Relaxed crystal structures

Co2NiBe3 (P-3m1), relaxed in r2SCAN:
{"group": "P-3m1", "cell": {"a": 3.64, "c": 4.458}, "sites": [["Ni", "1a", 0, 0, 0], ["Co", "2d", "1/3", "2/3", 0.3301], ["Be", "1b", 0, 0, 0.5], ["Be", "2d", "1/3", "2/3", 0.8274]]}

Na3Fe2Co10As36 (P-3), relaxed in r2SCAN:
{"group": "P-3", "cell": {"a": 11.677, "c": 7.142}, "sites": [["Na", "1a", 0, 0, 0], ["Na", "2d", "1/3", "2/3", 0.3327], ["Co", "1b", 0, 0, 0.5], ["Fe", "2d", "1/3", "2/3", 0.8328], ["Co", "3f", 0.5, 0, 0.5], ["Co", "6g", 0.166, 0.3327, 0.1667], ["As", "6g", 0.8347, 0.0135, 0.3303], ["As", "6g", 0.1692, 0.6796, 0.6641], ["As", "6g", 0.5026, 0.3465, 0.9979], ["As", "6g", 0.936, 0.2162, 0.1285], ["As", "6g", 0.2694, 0.8825, 0.4612], ["As", "6g", 0.6025, 0.5492, 0.7952]]}

K3Fe2Co10As36 (P-3), relaxed in r2SCAN:
{"group": "P-3", "cell": {"a": 11.723, "c": 7.178}, "sites": [["K", "1a", 0, 0, 0], ["K", "2d", "1/3", "2/3", 0.3329], ["Co", "1b", 0, 0, 0.5], ["Fe", "2d", "1/3", "2/3", 0.8328], ["Co", "3f", 0.5, 0, 0.5], ["Co", "6g", 0.1661, 0.3328, 0.1666], ["As", "6g", 0.8335, 0.0138, 0.3325], ["As", "6g", 0.1683, 0.6798, 0.6664], ["As", "6g", 0.5017, 0.3467, 0.0002], ["As", "6g", 0.9355, 0.2176, 0.1294], ["As", "6g", 0.2689, 0.8837, 0.4621], ["As", "6g", 0.602, 0.5505, 0.7961]]}

K3Co12Ge2As34 (C2/m), relaxed in r2SCAN:
{"group": "I2/m", "cell": {"a": 8.284, "b": 8.302, "c": 24.854, "beta": 89.99}, "sites": [["K", "2a", 0, 0, 0], ["K", "4i", 0.0008, 0, 0.333], ["Co", "8j", 0.2514, 0.2526, 0.0828], ["Co", "8j", 0.7484, 0.2501, 0.0834], ["Co", "4e", 0.25, 0.25, 0.25], ["Co", "4f", 0.75, 0.25, 0.25], ["As", "8j", 0.0006, 0.3454, 0.051], ["As", "8j", 0.0007, 0.3463, 0.2824], ["As", "8j", 0.0021, 0.3464, 0.3845], ["Ge", "4i", 0.1557, 0, 0.1153], ["As", "4i", 0.8495, 0, 0.1153], ["As", "4i", 0.153, 0, 0.2173], ["As", "4i", 0.8481, 0, 0.2176], ["As", "4i", 0.1518, 0, 0.4489], ["As", "4i", 0.8475, 0, 0.4488], ["As", "8j", 0.3458, 0.1527, 0.0001], ["As", "8j", 0.3457, 0.1547, 0.334], ["As", "8j", 0.6539, 0.153, 0.3335]]}

Ba3TiCo11As36 (P-3), relaxed in r2SCAN:
{"group": "P-3", "cell": {"a": 11.935, "c": 7.268}, "sites": [["Ba", "1a", 0, 0, 0], ["Ba", "2d", "1/3", "2/3", 0.3319], ["Ti", "1b", 0, 0, 0.5], ["Co", "2d", "1/3", "2/3", 0.8335], ["Co", "3f", 0.5, 0, 0.5], ["Co", "6g", 0.1702, 0.3378, 0.1654], ["As", "6g", 0.8237, 0.0153, 0.327], ["As", "6g", 0.1659, 0.6795, 0.6678], ["As", "6g", 0.499, 0.3468, 0.0033], ["As", "6g", 0.9344, 0.2211, 0.1289], ["As", "6g", 0.2711, 0.8853, 0.4629], ["As", "6g", 0.6004, 0.5506, 0.7974]]}

KCo7AlAs24 (R3), relaxed in r2SCAN:
{"group": "R3", "cell": {"a": 11.801, "c": 14.364}, "sites": [["K", "3a", 0, 0, 0.0019], ["Al", "3a", 0, 0, 0.2522], ["Co", "3a", 0, 0, 0.75], ["Co", "9b", 0.1665, 0.3332, 0.0834], ["Co", "9b", 0.8334, 0.6666, 0.9167], ["As", "9b", 0.8241, 0.0161, 0.162], ["As", "9b", 0.1668, 0.9877, 0.8338], ["As", "9b", 0.9334, 0.2166, 0.0646], ["As", "9b", 0.0635, 0.7833, 0.9354], ["As", "9b", 0.8354, 0.0128, 0.6642], ["As", "9b", 0.175, 0.9832, 0.3396], ["As", "9b", 0.9372, 0.2133, 0.5641], ["As", "9b", 0.0658, 0.7861, 0.436]]}

Co4TlAs12 (Im-3), relaxed in r2SCAN:
{"group": "Im-3", "cell": {"a": 8.32}, "sites": [["Tl", "2a", 0, 0, 0], ["Co", "8c", 0.25, 0.25, 0.25], ["As", "24g", 0, 0.345, 0.152]]}

CsCo4As12 (Im-3), relaxed in r2SCAN:
{"group": "Im-3", "cell": {"a": 8.381}, "sites": [["Cs", "2a", 0, 0, 0], ["Co", "8c", 0.25, 0.25, 0.25], ["As", "24g", 0, 0.3497, 0.1535]]}

Cs2NaFe2Co10As36 (P-3), relaxed in r2SCAN:
{"group": "P-3", "cell": {"a": 11.776, "c": 7.219}, "sites": [["Na", "1a", 0, 0, 0], ["Cs", "2d", "1/3", "2/3", 0.3346], ["Co", "1b", 0, 0, 0.5], ["Fe", "2d", "1/3", "2/3", 0.8338], ["Co", "3f", 0.5, 0, 0.5], ["Co", "6g", 0.1645, 0.3301, 0.1664], ["As", "6g", 0.8356, 0.0132, 0.3296], ["As", "6g", 0.1665, 0.6811, 0.6709], ["As", "6g", 0.4999, 0.347, 0.0023], ["As", "6g", 0.9361, 0.2149, 0.1275], ["As", "6g", 0.2674, 0.8863, 0.4649], ["As", "6g", 0.6017, 0.5526, 0.7972]]}

K3Co12Sn2As34 (C2/m), relaxed in r2SCAN:
{"group": "I2/m", "cell": {"a": 8.325, "b": 8.379, "c": 24.964, "beta": 90.12}, "sites": [["K", "2a", 0, 0, 0], ["K", "4i", -0.0012, 0, 0.3343], ["Co", "8j", 0.2544, 0.2604, 0.0817], ["Co", "8j", 0.7471, 0.2509, 0.0834], ["Co", "4e", 0.25, 0.25, 0.25], ["Co", "4f", 0.75, 0.25, 0.25], ["As", "8j", 0.0009, 0.3465, 0.0509], ["As", "8j", 0.0011, 0.3466, 0.2826], ["As", "8j", 0.0024, 0.3446, 0.3847], ["Sn", "4i", 0.1551, 0, 0.1164], ["As", "4i", 0.8373, 0, 0.1157], ["As", "4i", 0.1505, 0, 0.2219], ["As", "4i", 0.8458, 0, 0.2184], ["As", "4i", 0.1493, 0, 0.4497], ["As", "4i", 0.8468, 0, 0.4487], ["As", "8j", 0.346, 0.1534, 0], ["As", "8j", 0.3451, 0.1534, 0.3344], ["As", "8j", 0.6536, 0.1525, 0.3337]]}

K3Fe2Co10As36 (P-3), relaxed in PBEsol:
{"group": "P-3", "cell": {"a": 11.641, "c": 7.127}, "sites": [["K", "1a", 0, 0, 0], ["K", "2d", "1/3", "2/3", 0.333], ["Co", "1b", 0, 0, 0.5], ["Fe", "2d", "1/3", "2/3", 0.8329], ["Co", "3f", 0.5, 0, 0.5], ["Co", "6g", 0.1661, 0.3328, 0.1666], ["As", "6g", 0.8333, 0.0122, 0.333], ["As", "6g", 0.168, 0.6782, 0.6669], ["As", "6g", 0.5014, 0.3451, 0.0006], ["As", "6g", 0.9365, 0.2186, 0.1274], ["As", "6g", 0.2699, 0.8846, 0.4602], ["As", "6g", 0.603, 0.5515, 0.7942]]}

K3Fe2Co10As36 (P-1), relaxed in r2SCAN:
{"group": "P-1", "cell": {"a": 11.724, "b": 11.722, "c": 7.18, "alpha": 90, "beta": 90, "gamma": 120.01}, "sites": [["K", "1a", 0, 0, 0], ["K", "2i", 0.3333, 0.6665, 0.3335], ["Co", "2i", 0.3336, 0.6671, 0.8331], ["Co", "1b", 0, 0, 0.5], ["Co", "1f", 0.5, 0, 0.5], ["Co", "1g", 0, 0.5, 0.5], ["Co", "1h", 0.5, 0.5, 0.5], ["Fe", "2i", 0.1667, 0.3332, 0.167], ["Co", "2i", 0.6664, 0.8335, 0.1668], ["Co", "2i", 0.167, 0.8334, 0.1665], ["As", "2i", 0.8339, 0.0137, 0.3324], ["As", "2i", 0.986, 0.8195, 0.3328], ["As", "2i", 0.1792, 0.1672, 0.3315], ["As", "2i", 0.1669, 0.6801, 0.6666], ["As", "2i", 0.3195, 0.4864, 0.6661], ["As", "2i", 0.5137, 0.8328, 0.6659], ["As", "2i", 0.5003, 0.3474, -0.0005], ["As", "2i", 0.6534, 0.1537, -0.0007], ["As", "2i", 0.846, 0.5005, -0.0023], ["As", "2i", 0.9375, 0.218, 0.1288], ["As", "2i", 0.7832, 0.7183, 0.1263], ["As", "2i", 0.2814, 0.0645, 0.1294], ["As", "2i", 0.2682, 0.8835, 0.4625], ["As", "2i", 0.1167, 0.3851, 0.4604], ["As", "2i", 0.6156, 0.7312, 0.4618], ["As", "2i", 0.6038, 0.5511, 0.7954], ["As", "2i", 0.4494, 0.0516, 0.796], ["As", "2i", 0.9487, 0.3983, 0.7961]]}

K3Fe2Co10As36 (P1), relaxed in r2SCAN:
{"group": "P1", "cell": {"a": 11.724, "b": 11.723, "c": 7.179, "alpha": 90.01, "beta": 90, "gamma": 120}, "sites": [["K", "1a", -0.0001, 0, 0], ["K", "1a", 0.3332, 0.6665, 0.334], ["K", "1a", 0.6666, 0.3332, 0.6664], ["Fe", "1a", -0.0004, -0.0007, 0.5005], ["Fe", "1a", 0.1672, 0.334, 0.1668], ["Co", "1a", 0.3336, 0.667, 0.8338], ["Co", "1a", 0.6666, 0.3333, 0.1663], ["Co", "1a", 0.5, -0.0002, 0.5006], ["Co", "1a", -0.0005, 0.5, 0.5004], ["Co", "1a", 0.5003, 0.5001, 0.5], ["Co", "1a", 0.666, 0.8333, 0.1668], ["Co", "1a", 0.1666, 0.8327, 0.1669], ["Co", "1a", 0.8326, 0.6661, 0.8331], ["Co", "1a", 0.3341, 0.1664, 0.8333], ["Co", "1a", 0.8329, 0.167, 0.8336], ["As", "1a", 0.8351, 0.0135, 0.3331], ["As", "1a", 0.9868, 0.8219, 0.3337], ["As", "1a", 0.1769, 0.1659, 0.3322], ["As", "1a", 0.1648, 0.987, 0.6667], ["As", "1a", 0.0137, 0.1787, 0.6669], ["As", "1a", 0.8217, 0.835, 0.6666], ["As", "1a", 0.167, 0.6802, 0.6664], ["As", "1a", 0.319, 0.4859, 0.6663], ["As", "1a", 0.5136, 0.8328, 0.6664], ["As", "1a", 0.8331, 0.3193, 0.3335], ["As", "1a", 0.6802, 0.5132, 0.334], ["As", "1a", 0.4862, 0.167, 0.3343], ["As", "1a", 0.4999, 0.3469, -0.0002], ["As", "1a", 0.6533, 0.1535, -0.0007], ["As", "1a", 0.8469, 0.4997, -0.0011], ["As", "1a", 0.4996, 0.6526, 1.0015], ["As", "1a", 0.3467, 0.8466, 1.0011], ["As", "1a", 0.1541, 0.4992, 1.0024], ["As", "1a", 0.9374, 0.2177, 0.1288], ["As", "1a", 0.7829, 0.7184, 0.1288], ["As", "1a", 0.2812, 0.0647, 0.1299], ["As", "1a", 0.0646, 0.783, 0.8711], ["As", "1a", 0.2163, 0.2814, 0.8736], ["As", "1a", 0.7184, 0.9356, 0.8714], ["As", "1a", 0.2686, 0.8841, 0.4632], ["As", "1a", 0.1163, 0.3846, 0.4606], ["As", "1a", 0.6154, 0.731, 0.4627], ["As", "1a", 0.7316, 0.1161, 0.5372], ["As", "1a", 0.8841, 0.6153, 0.5366], ["As", "1a", 0.3839, 0.2683, 0.5375], ["As", "1a", 0.6018, 0.5503, 0.7958], ["As", "1a", 0.4493, 0.0515, 0.7964], ["As", "1a", 0.9489, 0.3979, 0.7954], ["As", "1a", 0.3956, 0.4484, 0.205], ["As", "1a", 0.5508, 0.9483, 0.205], ["As", "1a", 0.0517, 0.602, 0.2039]]}
